Relaxed crystal structures

KH2PO4 (P-1), relaxed in r2SCAN+rVV10:
{"group": "P-1", "cell": {"a": 7.017, "b": 7.258, "c": 7.405, "alpha": 87.86, "beta": 86.86, "gamma": 87.2}, "sites": [["K", "2i", 0.0742, 0.3173, 0.6916], ["K", "2i", 0.3607, 0.2503, 0.2037], ["H", "1a", 0, 0, 0], ["H", "1h", 0.5, 0.5, 0.5], ["H", "2i", 0.2725, 0.6221, 0.0076], ["H", "2i", 0.275, 0.9182, 0.5173], ["H", "2i", 0.3568, 0.0631, 0.8015], ["P", "2i", 0.1153, 0.7734, 0.7942], ["P", "2i", 0.4216, 0.7475, 0.3028], ["O", "2i", 0.0067, 0.6902, 0.6519], ["O", "2i", 0.0135, 0.156, 0.044], ["O", "2i", 0.2412, 0.9299, 0.7164], ["O", "2i", 0.255, 0.6136, 0.8739], ["O", "2i", 0.3017, 0.6165, 0.2129], ["O", "2i", 0.3001, 0.9175, 0.3788], ["O", "2i", 0.438, 0.1653, 0.8461], ["O", "2i", 0.4639, 0.3436, 0.5439]]}

KZn4As2P (P4/mmm), relaxed in r2SCAN+rVV10:
{"group": "P4/mmm", "cell": {"a": 4.064, "c": 9.975}, "sites": [["K", "1a", 0, 0, 0], ["Zn", "4i", 0, 0.5, 0.3437], ["As", "2h", 0.5, 0.5, 0.2025], ["P", "1b", 0, 0, 0.5]]}

KZn4As2P (R-3m), relaxed in r2SCAN+rVV10:
{"group": "R-3m", "cell": {"a": 4.101, "c": 34.175}, "sites": [["K", "3a", 0, 0, 0], ["P", "3b", 0, 0, 0.5], ["As", "6c", 0, 0, 0.2662], ["Zn", "6c", 0, 0, 0.1953], ["Zn", "6c", 0, 0, 0.4171]]}

KTl4Se2I (I4/mcm), relaxed in r2SCAN+rVV10:
{"group": "I4/mcm", "cell": {"a": 8.692, "c": 13.423}, "sites": [["K", "4c", 0, 0, 0], ["Tl", "16l", 0.1421, 0.6421, 0.1411], ["Se", "8h", 0.3369, 0.8369, 0], ["I", "4a", 0, 0, 0.25]]}

KLi2SbS4 (I-42m), relaxed in r2SCAN+rVV10:
{"group": "I-42m", "cell": {"a": 6.705, "c": 8.341}, "sites": [["K", "2a", 0, 0, 0], ["Li", "4d", 0, 0.5, 0.25], ["Sb", "2b", 0, 0, 0.5], ["S", "8i", 0.202, 0.202, 0.3386]]}

KLiBi2S4 (Cmcm), relaxed in r2SCAN+rVV10:
{"group": "Cmcm", "cell": {"a": 4.065, "b": 13.612, "c": 14.146}, "sites": [["K", "4c", 0, 0.1075, 0.25], ["Li", "4c", 0, 0.84, 0.25], ["Bi", "8f", 0, 0.3659, 0.0624], ["S", "4a", 0, 0, 0], ["S", "4c", 0, 0.4303, 0.25], ["S", "8f", 0, 0.2646, 0.6125]]}

KLiBi2S4 (R-3m), relaxed in r2SCAN+rVV10:
{"group": "R-3m", "cell": {"a": 4.024, "c": 40.975}, "sites": [["K", "3a", 0, 0, 0], ["Li", "3b", 0, 0, 0.5], ["Bi", "6c", 0, 0, 0.2423], ["S", "6c", 0, 0, 0.3852], ["S", "6c", 0, 0, 0.1307]]}
